Relaxed structures: amorphous SiO2/HfO2 with an oxide layer of 75% Sc and 25% W

Each slab has the added oxide between SiO2 below and HfO2 above. Learned potentials melted, quenched and relaxed it. DFT then relaxed only its middle, for up to 12 steps.

A slab (Hf24O111Sc6Si24W2), relaxed in r2SCAN:
167
Lattice="10.5 0 0 0 10.5 0 0 0 29" pbc="T T F"
O 7.008 1.477 5.183
O 7.602 4.289 5.216
O 7.91 9.407 5.268
O 3.692 1.853 5.383
O 8.846 6.849 5.441
O 3.615 4.779 5.484
O 2.352 7.379 5.559
O 5.194 10.15 5.587
O 0.074 8.82 5.791
Si 6.789 10.482 5.827
O 2.514 9.981 5.885
Si 7.038 2.917 5.953
Si 9.007 8.393 5.994
Si 3.836 0.393 6.137
Si 3.943 3.288 6.138
Si 7.943 5.652 6.088
Si 2.973 6.073 6.306
Si 1.629 8.667 6.279
O 6.534 6.389 6.4
O 5.534 3.272 6.493
O 8.116 2.613 7.119
O 1.665 5.462 7.057
O 4.109 6.675 7.312
O 2.869 3.189 7.367
O 6.96 10.434 7.448
O 8.678 5.124 7.452
O 8.649 8.45 7.592
O 3.984 0.674 7.742
O 0.127 3.354 7.671
Si 5.672 6.67 7.732
Si 1.584 4.051 7.835
O 1.655 8.47 7.906
Si 9.042 3.619 7.967
O 6.181 8.06 8.428
Si 7.398 9.168 8.368
O 5.913 5.393 8.7
Si 4.115 1.071 9.299
O 8.18 3.685 9.384
Si 1.914 8.037 9.425
O 1.794 4.018 9.457
O 2.189 6.466 9.505
O 4.505 2.575 9.721
Si 6.99 4.78 9.792
O 7.913 9.738 9.765
O 5.111 10.463 10.033
O 10.305 5.53 10.066
O 3.293 8.555 10.087
O 2.844 0.613 10.291
Si 1.391 5.331 10.29
O 0.612 8.438 10.28
O 7.781 5.993 10.523
Si 3.793 9.873 10.844
O 6.104 4.132 10.972
Si 4.853 3.156 11.217
Si 9.213 5.738 11.248
Si 7.913 9.793 11.381
Si 10.475 8.409 11.771
O 1.702 5.41 11.865
O 6.926 8.677 11.938
O 9.455 9.655 11.876
O 7.611 0.8 11.966
O 3.648 3.848 12.016
O 9.586 7.074 12.057
O 5.297 1.98 12.222
O 9.259 4.432 12.191
O 4.067 9.507 12.388
Sc 5.348 7.862 12.681
Si 3.045 5.159 12.774
O 4.16 6.304 12.76
O 1.106 8.487 12.873
Si 6.561 1.421 13.047
Sc 9.433 2.867 13.21
O 7.468 2.572 13.798
O 0.965 2.593 13.968
O 5.921 0.393 14.097
O 2.454 4.964 14.293
Sc 3.977 10.007 14.437
O 1.942 0.081 14.628
O 5.503 8.399 14.563
Sc 1.255 8.448 14.777
O 9.493 3.683 15.026
O 8.234 8.355 15.025
Si 1.588 1.573 15.097
O 3.11 8.288 15.144
O 0.098 6.264 15.296
O 8.314 0.687 15.411
Hf 0.9 4.361 15.363
O 7.756 5.692 15.419
Sc 6.753 9.7 15.624
O 2.898 2.309 15.73
W 8.895 6.916 15.838
Hf 7.865 2.709 15.929
Sc 4.571 7.412 16.135
O 4.735 0.069 16.324
O 0.4 1.618 16.258
O 5.967 2.859 16.266
O 0.004 8.785 16.253
Hf 9.628 10.427 16.782
O 4.975 5.539 16.968
Hf 4.404 1.973 17.072
O 5.936 8.425 17.14
O 1.145 4.079 17.385
O 8.826 4.083 17.622
O 8.661 7.068 17.597
O 8.413 1.668 17.655
O 8.042 9.664 17.745
O 3.495 7.992 17.858
O 3.113 0.767 18.24
Hf 10.257 2.624 18.156
Hf 4.783 9.665 18.338
O 0.016 0.654 18.518
O 5.772 1.04 18.531
O 3.798 3.629 18.461
W 5.136 5.109 18.658
O 6.238 3.716 19.007
O 6.457 6.24 19.226
Hf 7.6 0.551 19.27
Hf 2.097 4.371 19.307
O 1.245 6.088 19.335
Hf 7.864 7.988 19.295
Hf 8.068 4.506 19.401
O 1.025 9.126 19.445
Hf 2.315 7.753 19.45
Hf 1.753 0.446 19.581
O 1.22 2.611 19.648
O 6.341 9.329 19.645
O 3.825 5.837 19.815
O 8.971 2.699 19.912
O 8.944 6.17 19.986
O 3.568 9.494 20.012
O 8.9 9.53 20.027
O 2.53 0.794 21.567
O 7.779 0.777 21.566
O 2.53 4.288 21.56
O 7.779 4.278 21.561
O 2.529 7.796 21.564
O 7.779 7.78 21.564
O 5.059 0.785 21.759
O 10.309 0.787 21.762
O 5.059 4.285 21.756
O 10.309 4.285 21.762
O 5.059 7.788 21.758
O 10.307 7.79 21.764
Hf 3.943 2.535 22.045
Hf 9.195 2.534 22.048
Hf 3.947 6.037 22.042
Hf 9.197 6.034 22.047
Hf 3.942 9.537 22.049
Hf 9.193 9.537 22.051
Hf 1.284 4.287 23.148
Hf 6.532 4.28 23.146
Hf 6.53 7.78 23.149
Hf 1.279 0.79 23.154
Hf 6.528 0.78 23.151
Hf 1.281 7.79 23.15
O 2.577 2.543 23.522
O 7.824 2.529 23.519
O 2.58 6.04 23.514
O 7.829 6.024 23.519
O 2.575 9.541 23.524
O 7.824 9.525 23.525
O 0.134 2.539 23.578
O 5.383 2.533 23.573
O 0.139 6.039 23.573
O 5.386 6.034 23.57
O 0.132 9.542 23.579
O 5.382 9.533 23.577

A slab (Hf24O111Sc6Si24W2), relaxed in r2SCAN:
167
Lattice="10.5 0 0 0 10.5 0 0 0 29" pbc="T T F"
O 0.666 5.363 5.07
O 9.705 2.914 5.152
O 2.442 7.147 5.439
O 4.953 0.424 5.511
O 10.183 0.298 5.579
O 7.594 1.298 5.59
O 0.193 8.203 5.676
O 2.316 9.972 5.677
Si 9.18 1.547 5.928
Si 10.303 4.247 5.885
O 4.221 5.457 5.918
Si 0.956 6.766 5.893
O 5.508 2.968 6.046
O 4.506 8.368 6.138
Si 0.749 9.684 6.142
Si 6.073 1.426 6.192
O 6.653 5.391 6.183
Si 3.874 9.891 6.213
O 9.153 5.271 6.344
Si 3.725 6.947 6.375
Si 5.353 4.503 6.563
O 0.578 3.699 7.207
Si 7.882 5.614 7.189
O 9.308 1.839 7.527
O 0.909 6.389 7.492
O 6.154 0.969 7.758
O 7.91 7.113 7.839
O 0.769 9.697 7.775
O 3.804 10.355 7.777
O 3.369 6.848 7.972
O 5.13 4.514 8.184
Si 10.492 2.656 8.302
O 7.689 4.542 8.41
Si 4.909 0.551 8.727
O 1.204 1.643 8.68
Si 2.011 6.292 8.678
O 2.635 4.644 9.011
Si 1.039 0.086 9.111
O 4.23 2.096 9.107
Si 4.051 3.782 9.175
Si 7.841 7.275 9.492
O 9.814 3.504 9.552
Si 8.479 4.411 9.798
O 5.482 10.086 9.885
O 6.277 7.416 9.952
O 1.445 6.754 10.078
O 8.423 8.65 10.086
O 2.266 10.281 10.081
O 10.257 10.36 10.065
O 8.636 6.007 10.185
O 3.739 8.215 10.342
Si 5.268 8.552 10.482
O 4.671 4.113 10.661
O 7.439 3.715 10.825
Si 9.582 9.259 11.021
Si 6.032 4.034 11.529
O 10.411 7.999 11.603
Si 1.143 6.935 11.666
Hf 3.001 9.583 11.713
O 5.231 8.892 12.135
O 3.848 0.899 12.249
O 6.112 5.413 12.395
O 9.209 10.083 12.384
O 0.933 5.631 12.549
O 2.317 7.763 12.479
O 5.704 2.86 12.614
O 2.271 3.023 12.95
O 1.383 10.069 12.976
W 3.937 2.427 13.158
O 8.865 4.616 13.531
Si 10.356 10.298 13.514
O 4.016 4.56 13.84
Si 5.321 5.506 13.809
Si 5.269 8.578 13.759
Sc 1.929 4.771 14.029
O 4.907 7.02 14.081
O 6.758 8.859 14.232
O 3.924 9.352 14.336
O 10.267 1.117 14.422
Sc 1.88 8.378 14.468
O 10.3 9.126 14.737
O 4.075 1.909 14.811
O 6.384 4.993 14.98
W 8.251 4.986 15.069
O 2.085 6.551 15.187
O 8.82 6.621 15.475
Sc 7.975 8.506 15.662
O 1.849 4.084 16.029
Sc 3.751 0.282 16.057
O 5.74 0.31 16.134
Hf 0.171 0.307 16.226
O 8.982 3.799 16.186
O 1.939 1.305 16.289
O 1.966 9.325 16.268
O 8.46 10.49 16.29
Si 7.081 0.583 16.931
O 6.589 7.927 16.944
Sc 2.205 5.795 16.992
O 7.203 2.097 17.547
Hf 1.913 2.78 17.596
O 10.418 1.836 17.682
O 3.863 1.999 17.896
O 3.596 4.596 18.127
O 0.219 9.819 18.123
O 3.821 9.896 18.055
Hf 8.959 3.319 18.225
O 7.233 4.561 18.222
O 1.004 6.97 18.233
Hf 1.968 8.74 18.232
O 0.354 4.318 18.308
O 3.569 7.314 18.261
O 6.917 10.154 18.295
Sc 5.463 3.248 18.378
Hf 5.449 8.533 18.375
O 1.885 1.677 19.505
O 8.923 6.851 19.469
Hf 0.052 0.583 19.646
Hf 3.751 0.757 19.626
O 8.868 1.808 19.626
O 5.712 6.954 19.588
Hf 0.124 5.784 19.682
Hf 3.897 5.796 19.716
O 5.529 1.765 19.774
Hf 7.354 5.79 19.792
Hf 7.25 0.645 19.984
O 5.41 4.442 20.117
O 9.006 4.379 20.119
O 2.028 9.641 20.062
O 5.413 9.701 20.176
O 8.951 9.899 20.232
O 2.03 5.317 20.273
O 0.225 2.618 21.75
O 3.728 2.615 21.745
O 7.226 2.619 21.744
O 0.233 7.868 21.732
O 3.728 7.867 21.742
O 7.227 7.869 21.735
O 0.233 5.143 21.934
O 3.73 5.143 21.935
O 7.231 5.146 21.933
O 0.231 10.398 21.928
O 3.732 10.394 21.941
O 7.229 10.396 21.936
Hf 1.981 4.027 22.228
Hf 5.481 4.029 22.224
Hf 8.979 4.031 22.229
Hf 1.98 9.28 22.22
Hf 5.481 9.281 22.226
Hf 8.98 9.284 22.214
Hf 0.229 1.363 23.33
Hf 3.731 1.366 23.33
Hf 7.23 1.367 23.328
Hf 0.233 6.62 23.318
Hf 3.732 6.614 23.325
Hf 7.232 6.619 23.321
O 1.977 0.217 23.749
O 8.982 0.219 23.746
O 1.98 2.659 23.704
O 5.478 2.66 23.699
O 8.974 2.663 23.706
O 5.481 5.467 23.749
O 8.982 5.474 23.748
O 1.975 7.912 23.695
O 5.484 7.909 23.698
O 8.982 7.914 23.685
O 5.483 0.217 23.756
O 1.983 5.469 23.75

A slab (Hf24O111Sc6Si24W2), relaxed in r2SCAN:
167
Lattice="10.5 0 0 0 10.5 0 0 0 30" pbc="T T F"
O 6.724 8.22 5.448
O 9.567 7.525 5.47
O 1.742 6.793 5.925
O 4.538 7.1 5.969
Si 8.147 7.855 6.237
Si 0.199 6.823 6.448
Si 5.357 8.448 6.387
O 7.968 3.675 6.618
O 10.166 5.298 6.697
Si 3.17 6.574 6.698
O 4.016 9.436 6.729
O 6.979 1.038 6.91
O 5.403 3.307 6.898
O 3.407 5.007 6.949
O 8.493 9.266 7.019
O 7.877 6.436 7.082
Si 6.842 2.643 7.246
Si 8.683 5.002 7.304
O 6.141 8.973 7.744
Si 7.304 10.127 7.731
O 0.11 7.643 7.85
Si 4.506 4.257 7.865
O 3.148 7.397 8.102
Si 3.329 9.028 8.177
O 1.824 9.548 8.427
O 5.345 5.358 8.778
O 6.963 2.756 8.856
O 3.683 3.305 8.876
O 8.854 4.557 8.877
Si 0.592 8.653 9.014
O 7.638 0.006 9.258
O 9.391 1.949 9.503
O 4.172 9.455 9.493
O 10.077 9.801 9.497
Si 8.354 3.168 9.562
Si 9.056 0.418 9.963
O 0.979 7.769 10.286
Si 3.171 3.744 10.427
Si 5.443 5.69 10.393
O 4.957 7.194 10.593
O 1.712 4.466 10.845
Si 4.401 8.671 10.903
O 8.066 3.246 11.142
O 4.341 4.69 11.051
O 6.906 5.542 11.119
O 3.207 2.329 11.171
O 9.615 5.291 11.488
O 9.171 0.444 11.585
O 2.998 8.543 11.747
O 5.527 9.465 11.707
Si 1.448 8.066 11.81
Si 8.119 4.718 11.867
Si 0.681 5.114 11.999
O 1.195 1.143 12.233
Si 2.671 1.694 12.531
O 1.263 6.604 12.512
O 0.453 9.149 12.502
Si 10.443 0.192 12.658
O 3.726 0.613 13.036
Si 6.185 9.588 13.183
O 7.284 8.37 13.264
O 6.794 0.548 13.411
O 7.837 4.159 13.355
O 0.579 4.371 13.418
Sc 8.157 1.898 13.49
O 2.724 2.853 13.726
O 9.763 0.788 13.968
O 9.133 6.405 14.101
O 5.004 9.301 14.297
Si 8.056 7.561 14.421
Si 3.733 10.308 14.46
O 2.24 9.821 14.754
Sc 0.373 5.769 14.877
O 6.945 6.61 15.184
O 8.781 8.673 15.332
O 8.088 2.516 15.409
Sc 8.153 4.55 15.358
W 2.781 3.418 15.469
O 3.944 0.877 15.704
O 2.237 5.128 15.673
O 0.717 7.613 15.927
O 4.419 3.429 16.05
O 4.303 6.641 16.225
O 9.925 4.727 16.348
Si 10.018 8.666 16.378
O 1.769 2.394 16.502
Sc 2.019 0.142 16.59
O 10.472 10.24 16.587
O 6.829 4.792 16.832
W 5.955 6.53 16.841
Sc 8.758 1.297 16.88
Sc 5.351 1.593 17.01
O 6.986 0.477 17.053
Hf 2.438 7.148 17.175
O 3.16 9.081 17.177
O 6.504 8.127 17.342
O 9.49 8.229 17.818
O 8.537 2.938 18.335
O 1.282 5.712 18.331
O 5.53 2.895 18.518
O 4.871 0.429 18.636
Hf 10.244 4.482 18.552
O 5.659 5.897 18.579
O 1.697 0.318 18.791
O 8.838 0.363 18.755
O 8.602 5.56 18.781
O 3.492 6.964 18.78
O 1.495 8.295 18.789
Hf 6.849 9.737 18.826
Hf 6.946 4.262 18.994
Hf 3.412 9.342 19.273
Hf 10.321 9.389 19.294
O 5.366 8.624 19.65
O 0.129 2.811 19.757
O 8.113 8.577 19.859
O 3.318 2.753 20.147
Hf 8.687 1.736 20.247
Hf 1.735 1.652 20.333
Hf 5.064 1.793 20.252
Hf 1.716 6.74 20.26
Hf 4.847 6.777 20.351
Hf 8.74 6.808 20.393
O 6.878 0.439 20.546
O 7.031 2.972 20.563
O 10.412 5.43 20.63
O 6.842 5.735 20.737
O 10.453 7.959 20.67
O 3.429 0.3 20.799
O 10.341 0.38 20.813
O 3.333 5.499 20.838
O 3.177 8.115 20.874
O 1.614 1.448 22.433
O 5.125 1.449 22.43
O 8.619 1.455 22.43
O 1.622 6.697 22.425
O 5.117 6.7 22.427
O 8.617 6.702 22.425
O 1.619 4.168 22.621
O 5.118 4.17 22.617
O 8.618 4.175 22.625
O 1.617 9.42 22.622
O 5.118 9.422 22.627
O 8.617 9.425 22.621
Hf 3.367 0.034 22.913
Hf 6.868 0.04 22.915
Hf 10.367 0.04 22.914
Hf 3.369 5.286 22.908
Hf 6.867 5.289 22.907
Hf 10.37 5.287 22.908
Hf 1.617 2.701 24.016
Hf 5.119 2.703 24.012
Hf 8.618 2.702 24.016
Hf 1.617 7.948 24.011
Hf 5.117 7.949 24.014
Hf 8.617 7.952 24.009
O 3.37 1.406 24.382
O 6.872 1.408 24.39
O 10.365 1.407 24.391
O 3.369 3.848 24.438
O 10.369 3.85 24.439
O 6.866 3.851 24.437
O 3.368 6.653 24.383
O 6.867 6.657 24.382
O 10.37 6.656 24.379
O 3.364 9.096 24.441
O 6.868 9.098 24.44
O 10.366 9.097 24.438

A slab (Hf24O111Sc6Si24W2), relaxed in r2SCAN:
167
Lattice="10.5 0 0 0 10.5 0 0 0 29" pbc="T T F"
O 8.241 4.316 5.021
O 0.232 5.026 5.14
O 5.349 4.508 5.153
O 10.277 2.437 5.542
O 2.716 5.594 5.554
O 0.695 7.567 5.611
Si 9.689 3.949 5.726
Si 6.854 4.629 5.836
O 0.072 10.287 5.789
O 8.18 1.117 5.983
Si 1.188 6.043 5.958
O 2.595 9.152 5.97
Si 3.985 4.705 6.079
O 5.634 1.477 6.202
Si 9.772 1.103 6.341
O 3.477 3.138 6.318
O 6.851 6.189 6.345
Si 0.996 9.025 6.277
O 5.046 8.304 6.782
Si 7.044 1.832 6.897
Si 4.295 1.884 7.015
O 6.988 3.467 6.987
Si 3.743 9.258 7.119
O 3.729 0.395 7.332
O 4.532 5.652 7.33
Si 5.669 6.847 7.285
O 9.613 4.097 7.354
O 0.929 5.877 7.569
O 0.747 9.041 7.888
O 9.845 1.242 7.992
O 7.288 1.22 8.394
O 4.702 2.615 8.399
Si 10.188 5.199 8.392
O 3.22 8.6 8.512
O 8.946 6.193 8.677
O 6.398 7.083 8.71
Si 1.941 9.617 9.003
Si 8.688 1.086 9.138
O 2.596 0.634 9.421
O 0.459 4.554 9.607
Si 7.544 6.187 9.556
Si 3.987 1.68 9.707
O 8.903 10.059 9.664
O 7.431 4.592 9.94
O 8.52 2.161 10.319
O 1.013 9.508 10.357
O 5 0.68 10.458
O 3.515 2.903 10.643
Si 9.904 9.395 10.714
O 0.757 2.177 10.757
Si 8.139 3.566 11.025
Si 0.517 3.726 10.985
O 9.699 7.851 11.032
O 7.401 6.845 11.113
O 4.238 5.402 11.507
O 9.562 4.074 11.623
O 4.934 8.703 11.601
Si 3.364 4.1 11.726
Sc 1.371 0.685 11.83
O 1.742 4.362 11.874
Si 4.69 10.287 11.867
O 9.819 10.373 12.033
O 3.135 0.109 12.196
Sc 5.28 6.916 12.228
Si 8.639 7.322 12.168
O 7.159 3.436 12.299
O 8.146 8.656 12.973
O 5.588 0.36 13.065
O 3.703 3.38 13.204
O 9.149 6.256 13.169
O 1.123 1.837 13.506
Si 9.148 9.855 13.527
Si 7.266 3.946 13.844
O 6.466 5.396 13.924
O 4.684 7.07 14.123
O 0.055 9.375 14.126
W 2.303 2.865 14.315
O 8.311 0.372 14.394
O 8.744 4.036 14.494
O 1.083 6.978 14.512
Sc 6.387 0.913 14.711
Sc 10.295 5.522 14.681
O 6.62 2.896 14.896
O 1.433 4.254 14.872
Si 1.023 8.457 15.105
O 2.433 9.239 15.267
W 5.516 6.209 15.488
O 2.819 1.947 15.71
O 4.293 5.181 16.21
O 5.212 0.758 16.329
Sc 3.204 0.044 16.429
Sc 8.221 3.738 16.478
O 5.807 7.709 16.481
O 0.228 8.412 16.504
O 9.926 4.84 16.579
O 6.821 5.253 16.629
O 1.744 0.03 17.937
O 6.734 2.901 17.94
O 9.296 2.797 18.101
O 4.184 2.936 18.198
Hf 5.357 4.576 18.237
O 1.524 6.46 18.179
O 4.157 9.9 18.174
O 6.735 10.005 18.239
O 1.364 3.05 18.255
O 9.456 6.599 18.343
Hf 5.556 1.223 18.36
Hf 0.309 4.843 18.432
O 4.52 6.497 18.445
Hf 0.22 8.197 18.42
Hf 5.46 8.354 18.447
O 9.634 10.07 18.392
Hf 0.304 1.322 18.653
O 7 4.865 19.503
Hf 8.069 2.974 19.707
Hf 2.916 6.521 19.72
O 7.001 8.016 19.671
Hf 8.152 9.994 19.723
Hf 2.843 3.048 19.757
Hf 8.229 6.459 19.847
O 1.766 8.367 19.776
Hf 2.856 10.091 19.763
O 6.985 1.289 19.922
O 1.798 4.803 20.012
O 4.279 1.202 20.113
O 1.678 1.288 20.147
O 4.315 4.652 20.139
O 9.526 4.674 20.145
O 9.481 1.329 20.239
O 4.275 8.348 20.206
O 9.478 8.281 20.25
O 3.121 3.014 21.864
O 8.37 3.008 21.865
O 3.12 6.509 21.864
O 8.37 6.512 21.864
O 3.119 10.008 21.863
O 8.369 10.01 21.866
O 0.4 3.009 22.061
O 5.649 3.009 22.062
O 0.398 6.505 22.061
O 5.649 6.511 22.06
O 0.396 10.008 22.061
O 5.65 10.01 22.061
Hf 4.537 1.259 22.345
Hf 9.785 1.259 22.347
Hf 4.535 4.76 22.348
Hf 9.785 4.757 22.348
Hf 4.535 8.261 22.346
Hf 9.784 8.256 22.347
Hf 7.121 6.51 23.45
Hf 1.871 10.007 23.448
Hf 1.873 3.008 23.451
Hf 7.122 3.009 23.451
Hf 1.872 6.506 23.451
Hf 7.123 10.009 23.452
O 3.169 1.261 23.816
O 8.42 1.262 23.823
O 3.169 4.762 23.823
O 8.416 4.76 23.819
O 3.17 8.259 23.821
O 8.42 8.259 23.823
O 0.728 1.259 23.874
O 5.977 1.259 23.876
O 0.726 4.757 23.877
O 5.976 4.761 23.875
O 0.728 8.257 23.871
O 5.978 8.262 23.874

A slab (Hf24O111Sc6Si24W2), relaxed in r2SCAN:
167
Lattice="10.5 0 0 0 10.5 0 0 0 29" pbc="T T F"
O 6.974 1.133 5.122
O 1.548 0.157 5.347
O 4.211 0.313 5.303
O 9.504 0.503 5.313
O 8.792 3.213 5.312
Si 8.408 1.641 5.711
O 10.424 8.464 5.84
Si 5.689 0.572 5.973
Si 2.854 0.858 6.019
O 9.564 5.928 5.961
Si 0.152 10.073 6.006
O 3.076 2.492 6.094
O 7.142 5.053 6.239
Si 8.686 4.574 6.258
O 6.045 9.573 6.467
Si 9.586 7.378 6.738
O 8.088 7.968 6.837
O 4.683 4.481 6.856
O 5.433 1.809 7.01
Si 4.251 2.934 7.155
O 8.391 1.663 7.346
Si 5.97 5.375 7.303
O 5.741 6.997 7.382
Si 6.633 8.383 7.38
O 2.651 0.529 7.629
O 0.215 10.229 7.642
O 0.504 2.255 7.684
O 9.149 4.119 7.751
Si 9.465 2.589 8.148
Si 1.196 0.878 8.263
O 10.138 7.206 8.271
O 3.826 2.789 8.695
O 6.43 4.784 8.739
O 6.766 9.087 8.822
O 9.247 2.407 9.705
Si 9.616 6.707 9.745
O 1.141 0.693 9.841
O 8.595 5.454 9.871
O 9.115 10.169 10.116
Si 4.049 3.238 10.232
Si 7.031 5.278 10.164
Si 7.772 9.154 10.159
O 8.63 7.814 10.349
O 4.234 4.822 10.548
O 5.319 2.333 10.635
O 0.414 6.46 10.625
O 6.131 6.577 10.621
O 3.493 7.331 10.684
Si 0.038 10.487 10.828
Si 4.602 6.288 11.175
Si 9.134 2.294 11.29
O 2.889 2.908 11.335
O 6.836 4.231 11.39
Sc 1.737 7.506 11.496
O 6.884 9.376 11.461
O 1.009 9.431 11.62
O 7.678 1.792 11.752
Si 6.37 2.726 11.784
O 10.204 1.214 11.859
O 9.47 3.731 11.879
O 4.242 10.067 12.597
O 1.284 4.545 12.695
Si 2.496 3.471 12.825
O 4.787 6.536 12.805
Sc 5.875 8.475 12.834
Sc 2.376 0.113 12.936
Si 10.227 4.386 13.114
O 5.645 2.487 13.218
O 2.287 6.963 13.366
O 2.066 2.086 13.541
O 9.468 5.722 13.559
O 3.59 4.319 13.761
O 7.24 7.231 13.97
O 0.548 0.07 14.086
Sc 5.121 0.633 14.143
O 10.246 3.281 14.322
O 7.265 4.503 14.435
Si 8.073 5.893 14.424
O 6.265 9.606 14.498
W 3.441 6.218 14.55
O 3.243 10.434 14.819
W 0.28 1.596 14.923
Sc 5.56 3.72 14.885
O 3.974 7.94 15.231
O 9.264 8.906 15.575
O 4.928 5.574 15.668
Sc 7.388 8.416 15.695
O 1.528 8.622 15.706
O 5.318 1.834 15.825
O 2.204 5.853 15.762
Si 3.051 9.179 15.791
O 9.315 1.244 15.875
O 8.52 6.331 15.928
O 1.551 1.626 16.135
Si 0.087 8.743 16.394
O 3.343 9.791 17.288
O 7.089 10.093 17.416
O 0.043 7.511 17.523
O 0.154 9.982 17.508
O 6.853 7.476 17.574
Hf 5.452 1.007 17.731
O 3.53 4.696 17.723
O 0.013 4.934 17.723
O 6.993 4.876 17.707
O 7.149 2.139 17.751
O 3.511 7.221 17.813
Hf 8.768 0.889 17.943
O 3.56 1.86 17.921
Hf 5.221 5.936 17.934
Hf 8.729 5.977 17.903
Hf 1.857 5.885 17.954
Hf 1.8 0.886 18.091
O 0.031 1.981 18.051
Hf 6.967 8.751 19.138
O 5.208 9.859 19.136
Hf 3.556 8.643 19.202
Hf 3.567 3.383 19.278
Hf 0.006 3.521 19.304
Hf 7.037 3.487 19.283
Hf 0.044 8.68 19.303
O 8.806 9.838 19.318
O 1.818 9.811 19.436
O 1.8 4.548 19.487
O 5.265 4.606 19.505
O 8.763 4.594 19.489
O 5.378 2.061 19.628
O 1.665 7.248 19.628
O 8.794 7.307 19.56
O 8.711 2.05 19.726
O 5.313 7.324 19.657
O 1.825 2.06 19.759
O 0.032 3.195 21.36
O 3.524 3.195 21.357
O 7.035 3.193 21.36
O 0.031 8.443 21.353
O 3.528 8.442 21.352
O 7.036 8.442 21.354
O 7.032 0.665 21.549
O 7.028 5.913 21.548
O 0.029 0.666 21.554
O 3.526 0.666 21.552
O 0.027 5.914 21.552
O 3.53 5.915 21.552
Hf 1.778 1.782 21.843
Hf 5.279 1.779 21.836
Hf 8.78 1.783 21.841
Hf 1.778 7.029 21.834
Hf 5.28 7.029 21.837
Hf 8.779 7.031 21.835
Hf 0.028 4.444 22.946
Hf 3.527 4.443 22.944
Hf 7.029 4.445 22.943
Hf 0.028 9.691 22.94
Hf 3.528 9.69 22.939
Hf 7.031 9.694 22.939
O 1.78 3.147 23.32
O 5.276 3.148 23.308
O 8.784 3.149 23.318
O 1.781 8.394 23.309
O 5.28 8.397 23.307
O 8.782 8.397 23.31
O 1.778 0.337 23.369
O 5.279 0.338 23.361
O 8.778 0.34 23.368
O 1.777 5.59 23.367
O 5.28 5.591 23.369
O 8.775 5.592 23.366
